Relaxed crystal structures

CsAuSiS3 (C2/m), relaxed in r2SCAN+rVV10:
{"group": "C2/m", "cell": {"a": 12.875, "b": 7.178, "c": 7.936, "beta": 113.75}, "sites": [["Cs", "4i", 0.1606, 0, 0.7528], ["Au", "4g", 0, 0.258, 0], ["Si", "4i", 0.4382, 0, 0.6144], ["S", "4i", 0.3807, 0, 0.3162], ["S", "8j", 0.1145, 0.248, 0.3096]]}

Ga2SiS (P-4m2), relaxed in r2SCAN+rVV10:
{"group": "P-4m2", "cell": {"a": 4.015, "c": 5.315}, "sites": [["Ga", "2g", 0, 0.5, 0.2318], ["Si", "1a", 0, 0, 0], ["S", "1c", 0.5, 0.5, 0.5]]}
